Relaxed surfaces of CdGeP2 (I-42d)

Miller indices refer to the conventional cell with roughly a = 5.7 Å, c = 10.8 Å. A slab's termination, or an adsorbate's site, needn't be the most stable one. Unless it was free, the lattice is the bulk crystal's, which may come from another functional.

A (001) slab (12 Cd, 12 Ge and 24 P atoms), relaxed in r2SCAN+rVV10:
48
Lattice="5.739 0 0 0 11.4779 0 0 0 30.5598" pbc="T T F"
P 3.786 2.272 7.057
P 1.979 3.577 7.081
Ge 0.004 2.915 8.446
Cd 3.178 0.45 8.666
Cd 2.559 5.422 8.682
Ge 4.996 8.022 8.759
P 4.582 10.084 9.719
P 1.17 1.43 9.877
P 4.582 4.38 9.892
P 1.204 7.231 9.873
Cd 2.905 2.874 11.172
Cd 2.919 8.642 11.152
Ge 0.047 11.438 11.242
Ge 0.065 5.749 11.284
P 4.333 1.229 12.558
P 1.492 4.478 12.601
P 4.337 7.017 12.576
P 1.493 10.196 12.582
Ge 2.908 0 13.934
Cd 0.03 2.849 13.91
Ge 2.923 5.743 13.931
Cd 0.04 8.605 13.949
P 1.653 1.435 15.28
P 4.167 4.295 15.271
P 1.674 7.174 15.28
P 4.167 10.053 15.288
Ge 2.908 2.869 16.626
Cd 0.04 5.743 16.611
Ge 2.923 8.604 16.629
Cd 0.03 0.02 16.65
P 4.333 1.641 18.002
P 1.493 4.152 17.978
P 4.337 7.33 17.984
P 1.492 9.87 17.958
Ge 0.047 2.91 19.318
Ge 0.065 8.598 19.276
Cd 2.919 5.706 19.408
Cd 2.905 11.474 19.388
P 1.17 1.439 20.683
P 1.204 7.117 20.686
P 4.582 9.968 20.668
P 4.582 4.263 20.841
Ge 4.996 6.326 21.801
Cd 3.178 2.419 21.894
Cd 2.559 8.925 21.877
Ge 0.004 11.433 22.113
P 3.786 0.597 23.503
P 1.979 10.77 23.479

A (110) slab (10 Cd, 10 Ge and 20 P atoms), relaxed in r2SCAN+rVV10 with the first 16 atoms held:
40
Lattice="6.7495 0 0 -1.8697 6.4853 0 0 0 32.9065" pbc="T T F"
P 3.438 2.326 13.277
Ge 3.375 0 13.41
Cd -0.935 3.243 13.41
P -0.713 5.781 13.542
P 2.662 5.781 15.306
Ge 0 0 15.439
Cd 2.44 3.243 15.439
P 0.063 2.326 15.571
P -0.872 5.569 17.335
Cd 3.375 0 17.468
Ge -0.935 3.243 17.468
P 3.597 2.538 17.6
P 0.222 2.538 19.364
Cd 0 0 19.497
Ge 2.44 3.243 19.497
P 2.503 5.569 19.629
P 2.547 5.869 6.849
P -0.172 2.386 7.322
Cd 2.142 3.508 7.661
Ge 6.286 0.122 7.764
Cd 3.448 0.003 9.214
P -0.842 5.604 9.19
Ge 5.788 3.268 9.322
P 3.581 2.538 9.513
P 0.197 2.558 11.237
Cd -0.003 0.021 11.394
Ge 2.419 3.241 11.4
P 2.484 5.574 11.481
P 3.419 2.331 21.426
Cd -0.938 3.264 21.513
Ge 1.484 6.484 21.506
P -0.738 5.8 21.669
P 2.646 5.781 23.393
Ge 6.723 0.025 23.585
P 0.093 2.362 23.716
Cd 2.513 3.245 23.693
Ge 5.352 3.365 25.143
Cd 3.077 0.265 25.246
P -1.107 5.629 25.585
P 3.482 2.627 26.058
